Relaxed surfaces of AlMn4Bi4 (I4/m)

Miller indices refer to the conventional cell with roughly a = 10.3 Å, c = 4.1 Å. A slab's termination, or an adsorbate's site, needn't be the most stable one. Unless it was free, the lattice is the bulk crystal's, which may come from another functional.

A (110) slab (2 Al, 8 Bi and 8 Mn atoms, net moment 30.4 μB), relaxed in r2SCAN:
18
Lattice="4.0708 0 0 2.0354 7.2011 0 0 0 26.7923" pbc="T T F"
Bi 2.031 5.584 7.286
Mn 2.032 0.282 7.998
Bi 4.067 2.329 8.153
Mn 4.068 4.981 9.344
Al 2.033 7.016 9.837
Mn 2.033 1.859 10.283
Bi 2.034 4.505 11.444
Mn 4.068 6.597 11.677
Bi 4.07 1.415 12.358
Bi 4.072 5.786 14.435
Mn 4.073 0.604 15.115
Bi 2.037 2.696 15.349
Mn 2.038 5.342 16.51
Al 2.038 0.185 16.955
Mn 4.074 2.22 17.448
Bi 4.075 4.872 18.639
Mn 2.039 6.919 18.795
Bi 2.04 1.617 19.506

A (112) slab (6 Al, 24 Bi and 24 Mn atoms, net moment 92.8 μB), relaxed in r2SCAN with the first 21 atoms held:
54
Lattice="7.4833 0 0 0 14.4023 0 0 0 26.0739" pbc="T T F"
Mn 5.888 9.129 11.009
Al 6.376 0 11.147
Mn 6.864 5.273 11.285
Bi 0.363 2.566 11.563
Mn 0.748 7.708 11.672
Bi 1.362 12.875 11.845
Bi 3.354 8.728 12.408
Mn 3.967 13.895 12.582
Bi 4.353 4.636 12.691
Mn 5.334 1.928 12.968
Al 5.822 7.201 13.106
Mn 6.31 12.474 13.244
Bi 7.292 9.767 13.521
Mn 0.194 0.507 13.63
Bi 0.808 5.674 13.804
Bi 2.8 1.527 14.367
Mn 3.414 6.694 14.54
Bi 3.799 11.837 14.649
Mn 4.781 9.129 14.927
Al 5.269 0 15.065
Mn 5.757 5.273 15.203
Bi 0.985 1.65 6.882
Al 6.653 14.077 7.501
Bi 2.012 13.178 7.65
Bi 5.158 8.53 8.145
Bi 5.696 4.622 8.634
Mn 4.587 13.867 8.907
Mn 6.233 1.791 8.987
Mn 0.834 3.555 8.951
Al 7.201 7.037 9.229
Mn 7.298 12.433 9.411
Bi 0.727 9.833 9.49
Mn 1.303 0.55 9.737
Mn 2.956 8.364 9.673
Bi 2.168 5.717 9.866
Bi 3.842 1.699 10.467
Mn 4.793 6.649 10.543
Bi 4.835 11.788 10.766
Bi 6.764 2.538 15.61
Mn 6.879 7.788 15.695
Bi 0.4 12.755 15.741
Bi 2.017 8.885 16.336
Mn 2.889 13.846 16.435
Mn 1.372 6.209 16.563
Bi 3.432 4.516 16.724
Mn 4.237 1.809 16.916
Mn 5.419 12.42 16.884
Al 4.412 7.308 16.962
Mn 6.769 0.381 17.551
Mn 3.184 11.098 17.607
Bi 5.781 9.719 17.681
Bi 6.577 5.87 17.981
Bi 1.967 1.232 18.452
Bi 4.227 13.623 19.12

A (120) slab (5 Al, 20 Bi and 20 Mn atoms, net moment 76.3 μB), relaxed in r2SCAN:
45
Lattice="4.0708 0 0 0 22.772 0 0 0 29.4026" pbc="T T F"
Bi 0 22.212 7.323
Mn 2.035 1.092 8.579
Mn 2.035 21.137 9.077
Bi 0 2.925 9.463
Bi 2.035 6.308 9.601
Al 0 22.767 10.227
Bi 0 19.869 10.674
Mn 0 7.859 10.919
Mn 2.035 1.67 11.289
Mn 0 5.087 11.344
Bi 2.035 9.74 11.675
Bi 0 13.015 11.848
Mn 2.035 21.67 11.846
Al 2.035 6.816 12.488
Bi 0 0.622 13.145
Bi 2.035 3.903 13.12
Mn 2.035 14.601 13.107
Mn 0 8.643 13.595
Mn 2.035 11.819 13.666
Bi 0 16.547 13.788
Bi 2.035 19.819 14.014
Mn 0 5.817 14.075
Al 0 13.663 14.701
Mn 0 21.509 15.327
Bi 2.035 7.507 15.389
Bi 0 10.779 15.615
Mn 2.035 15.508 15.736
Mn 0 18.684 15.808
Bi 2.035 0.651 16.283
Bi 0 3.933 16.257
Mn 2.035 12.725 16.296
Al 2.035 20.51 16.915
Mn 2.035 5.656 17.557
Bi 0 14.311 17.555
Bi 2.035 17.587 17.727
Mn 2.035 2.884 18.113
Mn 0 22.24 18.059
Mn 0 19.468 18.483
Bi 0 7.457 18.729
Al 0 4.559 19.175
Bi 2.035 21.019 19.802
Bi 0 1.63 19.939
Mn 2.035 6.19 20.326
Mn 2.035 3.463 20.824
Bi 0 5.114 22.08

A (210) slab (5 Al, 20 Bi and 20 Mn atoms, net moment 76.3 μB), relaxed in r2SCAN:
45
Lattice="4.0708 0 0 0 22.772 0 0 0 28.0893" pbc="T T F"
Bi 0 15.42 7.264
Bi 0 11.344 7.548
Mn 2.035 13.376 7.537
Mn 2.035 15.486 9.337
Bi 2.035 8.632 9.511
Al 0 13.515 9.514
Mn 2.035 11.522 9.687
Bi 2.035 4.619 9.918
Mn 0 6.643 9.977
Bi 0 15.927 11.349
Mn 2.035 13.728 11.461
Bi 0 1.832 11.657
Mn 0 8.802 11.692
Bi 0 11.655 11.84
Al 2.035 6.776 11.898
Mn 0 4.716 12.06
Bi 0 20.604 12.064
Mn 2.035 22.622 12.178
Mn 2.035 2.071 13.847
Mn 0 6.956 13.828
Bi 2.035 9.098 13.774
Bi 2.035 17.869 13.885
Al 0 0 14.045
Bi 2.035 4.903 14.205
Mn 2.035 20.701 14.243
Bi 2.035 13.674 14.316
Mn 0 15.816 14.261
Mn 2.035 0.15 15.911
Bi 0 2.169 16.026
Mn 0 18.056 16.029
Bi 0 11.117 16.25
Al 2.035 15.996 16.191
Mn 0 13.97 16.397
Bi 0 20.94 16.433
Mn 2.035 9.044 16.628
Bi 0 6.845 16.74
Mn 0 16.129 18.112
Bi 2.035 18.153 18.172
Mn 2.035 11.25 18.403
Al 0 9.257 18.575
Bi 2.035 14.14 18.579
Mn 2.035 7.286 18.752
Bi 0 11.428 20.541
Mn 2.035 9.396 20.552
Bi 0 7.352 20.826

A (130) slab (4 Al, 16 Bi and 16 Mn atoms, net moment 60.9 μB), relaxed in r2SCAN:
36
Lattice="4.0708 0 0 2.0354 16.1022 0 0 0 30.0769" pbc="T T F"
Bi 2.035 15.854 7.375
Mn 2.035 1.234 8.829
Mn 4.071 14.568 8.979
Bi 4.071 2.935 9.946
Al 2.035 16.035 10.327
Bi 2.035 13.102 10.394
Bi 2.035 6.316 10.488
Mn 2.035 1.45 11.59
Mn 4.071 14.737 11.792
Mn 4.071 7.69 11.992
Mn 4.071 4.878 12.053
Bi 2.035 9.449 13.029
Bi 4.071 0.181 13.303
Al 2.035 6.433 13.414
Bi 2.035 3.459 13.65
Bi 4.071 12.615 13.694
Mn 4.071 8.066 14.753
Mn 4.071 5.206 14.861
Mn 2.035 14.117 15.216
Mn 2.035 11.257 15.324
Bi 2.035 6.708 16.383
Bi 4.071 15.863 16.426
Al 4.071 12.89 16.663
Bi 4.071 3.04 16.774
Bi 4.071 9.873 17.048
Mn 2.035 14.445 18.024
Mn 2.035 11.633 18.085
Mn 2.035 4.585 18.284
Mn 2.035 1.77 18.487
Bi 4.071 13.006 19.589
Al 4.071 3.288 19.75
Bi 4.071 6.221 19.683
Bi 4.071 0.285 20.131
Mn 2.035 4.755 21.098
Mn 2.035 1.986 21.248
Bi 4.071 3.468 22.702

A (310) slab (4 Al, 16 Bi and 16 Mn atoms, net moment 60.9 μB), relaxed in r2SCAN:
36
Lattice="4.0708 0 0 2.0354 16.1022 0 0 0 29.1482" pbc="T T F"
Bi 2.036 8.019 7.362
Mn 4.071 6.022 7.881
Bi 2.035 4.006 8.133
Mn 4.071 8.334 9.412
Al 2.036 6.397 9.825
Mn 4.071 4.437 10.236
Bi 4.071 1.545 10.395
Mn 4.071 15.721 11.086
Bi 2.035 13.694 11.302
Bi 2.035 9.015 11.351
Mn 4.071 6.842 11.732
Bi 2.035 4.83 12.357
Mn 2.036 1.971 12.54
Al 2.036 16.094 12.99
Mn 4.071 14.116 13.394
Bi 4.07 11.261 13.642
Mn 2.035 9.252 14.246
Bi 4.071 2.519 14.574
Bi 4.071 7.142 14.575
Mn 2.036 0.409 14.903
Bi 2.036 14.503 15.507
Mn 2.035 11.648 15.755
Al 4.071 9.669 16.158
Mn 2.035 7.69 16.608
Bi 2.035 4.832 16.792
Mn 4.071 2.819 17.416
Bi 2.036 0.646 17.797
Bi 4.071 12.07 17.846
Mn 2.035 10.042 18.062
Bi 4.07 8.117 18.753
Mn 4.071 5.224 18.912
Al 2.035 3.264 19.323
Mn 4.071 1.327 19.736
Bi 2.035 5.656 21.015
Mn 4.071 3.639 21.267
Bi 2.035 1.642 21.786

A (100) slab (3 Al, 12 Bi and 12 Mn atoms, net moment 45.8 μB), relaxed in r2SCAN:
27
Lattice="4.0708 0 0 0 10.184 0 0 0 30.4322" pbc="T T F"
Bi 0 0.74 7.328
Mn 2.035 9.181 8.434
Mn 2.035 1.669 9.176
Bi 0 7.343 9.314
Al 0 10.144 10.178
Bi 0 2.933 10.786
Mn 2.035 8.442 11.163
Mn 2.035 1.002 11.862
Bi 2.035 5.815 12.315
Bi 0 9.448 13.079
Mn 0 4.066 13.459
Mn 0 6.794 14.221
Bi 2.035 2.185 14.483
Al 2.035 5.092 15.216
Bi 2.035 7.998 15.95
Mn 0 3.39 16.211
Mn 0 6.118 16.973
Bi 0 0.735 17.353
Bi 2.035 4.369 18.117
Mn 2.035 9.182 18.57
Mn 2.035 1.742 19.269
Bi 0 7.251 19.646
Al 0 0.04 20.254
Bi 0 2.841 21.118
Mn 2.035 8.515 21.257
Mn 2.035 1.003 21.998
Bi 0 9.444 23.104

A (301) slab (5 Al, 20 Bi and 20 Mn atoms, net moment 75.6 μB), relaxed in r2SCAN:
45
Lattice="9.4415 0 0 3.9491 8.5759 0 0 0 26.0161" pbc="T T F"
Bi 7.486 1.799 7.05
Bi 3.337 3.147 7.143
Mn 10.107 2.568 7.682
Al 3.975 8.496 7.81
Mn 10.823 7.879 7.939
Mn 2.661 0.621 8.043
Bi 9.673 5.336 8.083
Bi 5.888 6.419 8.192
Mn 3.14 5.734 8.312
Bi 4.947 0.549 9.773
Mn 7.789 1.075 9.946
Bi 1.175 1.552 10.322
Mn 7.918 6.392 10.269
Al 10.792 6.874 10.432
Mn 4.135 7.401 10.452
Bi 6.937 3.662 10.776
Mn 9.797 4.287 10.864
Bi 3.269 4.641 10.976
Bi 6.206 7.369 12.468
Mn 9.073 7.837 12.453
Bi 11.933 8.508 12.646
Mn 5.332 4.625 12.989
Al 8.125 5.204 13.008
Mn 10.918 5.783 13.027
Bi 4.317 1.9 13.371
Bi 10.044 3.038 13.548
Mn 7.177 2.571 13.563
Bi 3.539 5.766 15.041
Mn 6.453 6.121 15.152
Bi 9.313 6.746 15.24
Mn 2.674 3.006 15.564
Al 5.458 3.534 15.585
Bi 1.684 0.279 15.694
Mn 8.332 4.016 15.747
Mn 4.512 0.757 16.07
Bi 7.354 1.283 16.243
Mn 3.669 4.673 17.704
Bi 10.363 3.988 17.824
Bi 6.577 5.072 17.933
Mn 9.64 1.21 17.973
Mn 5.427 2.529 18.077
Al 2.834 1.911 18.206
Mn 6.144 7.84 18.334
Bi 3.471 7.26 18.873
Bi 4.815 0.032 18.966

A (101) slab (6 Al, 24 Bi and 24 Mn atoms, net moment 95.6 μB), relaxed in r2SCAN with the first 20 atoms held:
54
Lattice="7.4833 0 0 -1.1072 14.9255 0 0 0 25.7999" pbc="T T F"
Bi 0.363 3.613 11.01
Bi -0.191 11.076 11.01
Al 6.376 1.028 11.282
Al 5.822 8.491 11.282
Bi 4.353 5.906 11.555
Bi 3.799 13.369 11.555
Bi 0.808 7.2 12.357
Bi 0.254 14.663 12.357
Mn 5.334 3.366 12.533
Mn 4.781 10.829 12.533
Mn 3.967 0.915 12.8
Mn 3.414 8.378 12.8
Mn 0.194 2.169 13.545
Mn -0.359 9.632 13.545
Mn 5.757 7.181 13.812
Mn 5.203 14.644 13.812
Bi 2.8 3.347 13.988
Bi 2.246 10.81 13.988
Bi 6.739 4.641 14.79
Bi 6.185 12.104 14.79
Bi 1.267 2.123 7.139
Al 6.885 0.197 7.654
Bi 5.438 5.242 7.731
Bi 4.618 12.606 7.745
Al 6.684 7.771 7.787
Bi 1.044 14.139 8.015
Bi 1.607 6.42 8.233
Mn 5.784 10.111 8.741
Mn 6.344 2.514 8.756
Mn 4.248 7.365 9.076
Mn 3.647 14.859 9.134
Mn 0.8 8.63 9.821
Mn 1.352 1.198 9.863
Mn 6.285 13.574 9.981
Mn 6.872 6.087 10.098
Bi 3.891 2.434 10.185
Bi 3.317 9.84 10.184
Al 4.702 9.498 15.016
Al 5.358 1.993 15.173
Bi 2.799 14.254 15.431
Bi 3.414 6.838 15.653
Mn 2.07 9.153 16.233
Bi 0.356 1.081 16.318
Bi -0.552 8.044 16.344
Mn 4.375 4.228 16.354
Mn 1.292 3.892 16.467
Mn 3.609 11.559 16.458
Mn 3.15 1.73 16.636
Mn 5.263 13.792 16.924
Mn -0.253 10.793 17.085
Mn 4.532 9.125 17.673
Bi 2.93 3.693 18.626
Bi 2.104 10.385 18.677
Bi 5.279 11.75 18.851

A (211) slab (4 Al, 16 Bi and 16 Mn atoms, net moment 61.7 μB), relaxed in r2SCAN with the first 15 atoms held:
36
Lattice="7.4833 0 0 -1.6608 9.2943 0 0 0 26.4085" pbc="T T F"
Bi 4.906 0.226 11.565
Mn 3.967 2.99 11.697
Bi 1.362 1.734 11.771
Bi 2.8 5.695 11.794
Mn 0.194 4.439 11.868
Bi -0.745 7.204 12
Mn 6.31 2.308 13.108
Al 5.269 4.953 13.3
Mn 4.227 7.598 13.492
Bi 3.799 2.703 14.6
Mn 2.86 5.467 14.732
Bi 0.254 4.211 14.806
Bi 1.693 8.172 14.829
Mn -0.913 6.916 14.903
Bi 7.292 0.386 15.035
Al 7.286 0.341 7.467
Mn 6.388 2.688 7.578
Bi 4.312 7.309 8.399
Bi 0.56 8.633 8.459
Mn 4.838 0.551 8.699
Bi 3.881 3.284 8.709
Mn 1.352 2.028 8.883
Bi 0.297 4.74 8.928
Mn 5.747 9.088 10.201
Al 6.384 2.484 10.292
Mn 5.283 5.253 10.327
Mn 5.37 4.574 16.342
Al 4.18 7.32 16.301
Mn 4.792 0.739 16.502
Mn 1.435 0.377 17.345
Bi 2.906 5.053 17.616
Mn 1.83 7.63 17.651
Bi 6.761 2.216 17.977
Bi -0.938 6.844 17.988
Mn 4.408 8.734 18.619
Bi 3.556 0.672 19.158
